Relaxed structures from a DFT study of these cases:
- Pt in place of one Al atom in the top plane of the Al(111) surface
- Pt in place of one Al atom 2.4 Å below the Al(111) surface
- Pt in place of one Al atom 4.7 Å below the Al(111) surface

They can include metastable forms, forms that only their symmetry keeps from distorting, and reference structures, such as a clean host or a free molecule. Many lattices were held, and may come from another functional. Learned potentials proposed many of the starting structures, and made any amorphous part.

A slab (41 Al and 1 Pt atoms), relaxed in rev-vdW-DF2 with the first 14 atoms held:
42
Lattice="7.553 0 0 -3.7765 6.5411 0 0 0 25.2" pbc="T T F"
Al 4.316 0.623 5.5
Al -0.54 1.557 5.5
Al 2.158 2.492 5.5
Al 4.856 3.426 5.5
Al 0 4.361 5.5
Al 2.697 5.295 5.5
Al -2.158 6.23 5.5
Al 5.935 0.311 7.831
Al 1.079 1.246 7.831
Al 3.776 2.18 7.831
Al -1.079 3.115 7.831
Al 1.618 4.049 7.831
Al 4.316 4.984 7.831
Al -0.54 5.918 7.831
Al 2.699 0.934 10.143
Al 5.394 1.871 10.143
Al 3.235 3.736 10.143
Al 0 0 10.2
Al 0.543 2.805 10.151
Al -1.619 4.668 10.151
Al 1.075 5.609 10.151
Al -0.001 4.361 12.543
Al 4.311 0.636 12.552
Al -0.547 1.567 12.586
Al 2.17 2.489 12.553
Al 4.845 3.417 12.553
Al 2.692 5.285 12.587
Al -2.148 6.231 12.587
Al 5.94 0.353 14.894
Al 1.11 1.219 14.895
Al -1.12 3.18 14.902
Al 1.582 3.981 14.903
Al 4.275 4.969 14.896
Al -0.465 5.921 14.903
Al 3.776 2.18 14.973
Pt 7.551 0.003 16.896
Al 2.665 0.892 17.303
Al 5.445 1.858 17.301
Al 0.534 2.74 17.268
Al 3.218 3.783 17.304
Al -1.669 4.703 17.268
Al 1.133 5.629 17.268

A slab (41 Al and 1 Pt atoms), relaxed in rev-vdW-DF2 with the first 14 atoms held:
42
Lattice="7.553 0 0 -3.7765 6.5411 0 0 0 25.2" pbc="T T F"
Al 4.316 0.623 5.5
Al -0.54 1.557 5.5
Al 2.158 2.492 5.5
Al 4.856 3.426 5.5
Al 0 4.361 5.5
Al 2.697 5.295 5.5
Al -2.158 6.23 5.5
Al 5.935 0.311 7.831
Al 1.079 1.246 7.831
Al 3.776 2.18 7.831
Al -1.079 3.115 7.831
Al 1.618 4.049 7.831
Al 4.316 4.984 7.831
Al -0.54 5.918 7.831
Al 0.001 0.003 10.143
Al 2.695 0.934 10.145
Al 5.393 1.872 10.146
Al -1.622 4.675 10.144
Al 0.546 2.807 10.167
Al 3.23 3.745 10.167
Al 1.072 5.604 10.168
Al 4.28 0.671 12.542
Al -0.562 1.512 12.54
Al 4.908 3.437 12.541
Al 2.128 2.51 12.574
Al 0.025 4.382 12.569
Al 2.702 5.269 12.572
Al -2.158 6.234 12.6
Pt 1.61 4.06 14.807
Al 5.914 0.284 14.876
Al 1.084 1.289 14.899
Al 3.759 2.224 14.877
Al -1.036 3.119 14.876
Al 4.282 4.974 14.902
Al -0.508 5.901 14.899
Al 5.402 1.878 17.236
Al 1.126 5.568 17.25
Al 0.016 0.046 17.277
Al 2.731 0.916 17.274
Al 0.565 2.872 17.254
Al 3.182 3.731 17.256
Al -1.652 4.673 17.276

A slab (41 Al and 1 Pt atoms), relaxed in rev-vdW-DF2 with the first 14 atoms held:
42
Lattice="7.553 0 0 -3.7765 6.5411 0 0 0 25.2" pbc="T T F"
Al 4.316 0.623 5.5
Al -0.54 1.557 5.5
Al 2.158 2.492 5.5
Al 4.856 3.426 5.5
Al 0 4.361 5.5
Al 2.697 5.295 5.5
Al -2.158 6.23 5.5
Al 5.935 0.311 7.831
Al 1.079 1.246 7.831
Al 3.776 2.18 7.831
Al -1.079 3.115 7.831
Al 1.618 4.049 7.831
Al 4.316 4.984 7.831
Al -0.54 5.918 7.831
Al 2.718 0.945 10.134
Al 5.397 1.848 10.134
Al 0.541 2.803 10.137
Al 3.213 3.78 10.103
Al -1.643 4.63 10.103
Al 1.058 5.616 10.135
Al -3.727 6.54 10.101
Pt 4.316 0.624 12.385
Al 4.864 3.406 12.444
Al 2.675 5.295 12.443
Al -2.147 6.246 12.444
Al -0.563 1.543 12.453
Al 2.18 2.477 12.45
Al -0.001 4.384 12.453
Al 5.922 0.286 14.667
Al 1.029 1.246 14.724
Al 3.802 2.175 14.665
Al -1.055 3.155 14.726
Al 1.64 4.002 14.722
Al 4.315 4.982 14.706
Al -0.549 5.941 14.664
Al 2.702 0.928 17.024
Al 5.371 1.862 17.026
Al 1.063 5.622 17.024
Al 0.527 2.801 17.098
Al 3.223 3.741 17.066
Al -1.635 4.67 17.068
Al 3.768 6.538 17.073
